Relaxed structures from a DFT study of Ti substituting for Al at the Σ5 (310)[001] symmetric tilt grain boundary in CsCl-type RuAl

They can include metastable forms and reference structures, such as a clean host or a free molecule. Learned potentials proposed many of the starting structures, and made any amorphous part.

A bicrystal and its third vector (Al77Ru78Ti), relaxed in r2SCAN:
156
Lattice="8.9491 0 0 0 9.4332 0.0006 0 0.0017 25.0569" pbc="T T T"
Ru 1.492 8.675 0.615
Ru 4.475 8.682 0.613
Ru 7.458 8.675 0.615
Al 0 4.092 0.863
Al 2.983 4.09 0.862
Al 5.966 4.09 0.862
Ru 1.494 5.919 1.695
Ru 4.475 5.92 1.696
Ru 7.456 5.919 1.695
Al 0 0.982 1.96
Al 2.977 0.986 1.956
Al 5.972 0.986 1.956
Ru 1.49 2.961 2.546
Ru 4.475 2.961 2.543
Ru 7.459 2.961 2.545
Al 0 7.748 2.636
Al 2.983 7.75 2.634
Al 5.967 7.751 2.634
Al 0.001 4.804 3.629
Al 2.98 4.801 3.633
Al 5.97 4.801 3.632
Ru 1.492 0.103 3.682
Ru 4.475 0.109 3.672
Ru 7.458 0.103 3.682
Al 0.001 2.028 4.548
Al 2.981 2.03 4.545
Al 5.969 2.03 4.545
Ru 1.49 6.713 4.491
Ru 4.475 6.707 4.481
Ru 7.459 6.713 4.49
Ru 1.488 3.874 5.506
Ru 4.476 3.868 5.497
Ru 7.462 3.874 5.505
Al 0.001 8.556 5.54
Al 3.004 8.556 5.528
Al 5.947 8.555 5.528
Ru 1.495 1.032 6.437
Ru 4.476 1.034 6.432
Ru 7.457 1.032 6.437
Al 0.001 5.802 6.379
Al 2.993 5.791 6.372
Al 5.958 5.791 6.372
Al 0.001 2.867 7.403
Al 2.998 2.872 7.396
Al 5.955 2.872 7.396
Ru 1.514 7.637 7.392
Ru 4.476 7.619 7.426
Ru 7.438 7.637 7.392
Ru 1.5 4.798 8.245
Ru 7.453 4.798 8.245
Al 0.002 0.108 8.316
Al 2.99 0.121 8.314
Al 5.963 0.121 8.314
Ru 4.476 4.827 8.256
Ti 0.002 6.634 9.219
Al 2.974 6.606 9.316
Al 5.978 6.606 9.315
Ru 1.498 1.984 9.371
Ru 4.477 1.983 9.365
Ru 7.456 1.983 9.371
Al 0.002 3.935 10.034
Al 2.993 3.944 10.032
Al 5.961 3.943 10.032
Ru 1.502 8.499 10.208
Ru 4.477 8.478 10.197
Ru 7.451 8.499 10.208
Al 0.003 0.814 11.031
Al 2.999 0.812 11.032
Al 5.955 0.812 11.032
Ru 1.494 5.613 11.363
Ru 4.477 5.615 11.369
Ru 7.459 5.612 11.363
Al 0.002 7.649 11.971
Al 2.987 7.647 11.974
Al 5.966 7.647 11.974
Ru -0.001 2.903 12.24
Ru 2.986 2.9 12.238
Ru 5.964 2.9 12.238
Ru 1.497 0.756 13.147
Ru 7.457 0.756 13.147
Ru 4.477 0.762 13.156
Al 0.002 5.343 13.397
Al 2.987 5.341 13.399
Al 5.967 5.341 13.4
Ru 1.493 3.516 14.234
Ru 4.476 3.515 14.237
Ru 7.459 3.516 14.235
Al 0.002 8.455 14.494
Al 2.985 8.456 14.497
Al 5.968 8.455 14.497
Ru 1.494 6.477 15.074
Ru 4.477 6.477 15.079
Ru 7.459 6.477 15.075
Al 0.002 1.684 15.168
Al 2.985 1.685 15.172
Al 5.968 1.685 15.172
Al 0.002 4.635 16.164
Al 2.985 4.635 16.165
Al 5.968 4.635 16.165
Ru 1.493 9.333 16.221
Ru 4.477 9.334 16.223
Ru 7.461 9.333 16.221
Ru 1.494 2.724 17.021
Ru 4.476 2.724 17.024
Ru 7.459 2.724 17.021
Al 0.002 7.403 17.074
Al 2.985 7.403 17.075
Al 5.968 7.403 17.075
Ru 1.493 5.564 18.033
Ru 4.476 5.564 18.034
Ru 7.459 5.564 18.033
Al 0.002 0.888 18.085
Al 2.984 0.887 18.086
Al 5.968 0.887 18.086
Al 0.001 3.639 18.911
Al 2.983 3.639 18.911
Al 5.967 3.639 18.911
Ru 1.492 8.394 18.964
Ru 4.475 8.394 18.964
Ru 7.459 8.394 18.964
Al 0.001 6.549 19.934
Al 2.984 6.549 19.935
Al 5.967 6.549 19.935
Ru 1.492 1.809 19.951
Ru 4.475 1.809 19.951
Ru 7.459 1.809 19.951
Ru 1.492 4.612 20.782
Ru 4.475 4.612 20.782
Ru 7.458 4.612 20.782
Al 0 9.312 20.838
Al 2.983 9.312 20.838
Al 5.967 9.312 20.838
Al 0 2.829 21.838
Al 2.984 2.829 21.838
Al 5.966 2.829 21.838
Ru 1.491 7.447 21.9
Ru 4.475 7.448 21.9
Ru 7.458 7.447 21.9
Al 0 5.485 22.555
Al 2.984 5.486 22.556
Al 5.966 5.486 22.556
Ru 1.491 0.953 22.72
Ru 4.475 0.952 22.718
Ru 7.458 0.953 22.72
Al 0 8.633 23.552
Al 2.982 8.633 23.552
Al 5.967 8.633 23.552
Ru 1.492 3.818 23.89
Ru 4.475 3.816 23.889
Ru 7.458 3.818 23.89
Al 0 1.786 24.492
Al 2.985 1.785 24.49
Al 5.964 1.785 24.49
Ru 0 6.538 24.754
Ru 2.986 6.541 24.757
Ru 5.963 6.541 24.757

A bicrystal and its third vector (Al25Ru26Ti), relaxed in r2SCAN:
52
Lattice="2.983 0 0 0 9.4332 -0.0023 0 -0.0062 25.0813" pbc="T T T"
Ru 1.493 8.677 0.609
Al 0.001 4.088 0.86
Ru 1.492 5.917 1.687
Al 0.001 0.994 1.947
Ru 1.492 2.966 2.545
Al 0.001 7.75 2.633
Al 0.001 4.805 3.632
Ru 1.493 0.112 3.662
Al 0.001 2.027 4.548
Ru 1.492 6.71 4.487
Ru 1.493 3.876 5.506
Al 0.001 8.569 5.499
Ru 1.492 1.026 6.44
Al 0.001 5.791 6.374
Al 0.001 2.853 7.393
Ru 1.492 7.639 7.378
Al 0.001 0.106 8.323
Ru 1.493 4.787 8.261
Ti 0.001 6.629 9.234
Ru 1.492 1.977 9.37
Al 0.001 3.921 10.06
Ru 1.492 8.498 10.223
Al 0.001 0.823 11.04
Ru 1.492 5.618 11.37
Al 0.001 7.65 11.998
Ru 0.001 2.89 12.269
Ru 1.493 0.739 13.16
Al 0.001 5.332 13.412
Ru 1.493 3.507 14.259
Al 0.001 8.441 14.515
Ru 1.493 6.462 15.09
Al 0.001 1.672 15.189
Al 0.001 4.623 16.186
Ru 1.493 9.321 16.237
Ru 1.493 2.712 17.043
Al 0.001 7.392 17.091
Al 0.001 0.872 18.101
Ru 1.493 5.555 18.05
Al 0.001 3.63 18.929
Ru 1.493 8.381 18.982
Ru 1.493 1.797 19.964
Al 0.001 6.536 19.953
Ru 1.493 4.598 20.801
Al 0.001 9.301 20.856
Al 0.001 2.815 21.854
Ru 1.493 7.436 21.917
Al 0.001 5.475 22.574
Ru 1.493 0.94 22.738
Al 0.001 8.62 23.569
Ru 1.493 3.807 23.909
Al 0.001 1.775 24.505
Ru 0.001 6.529 24.777
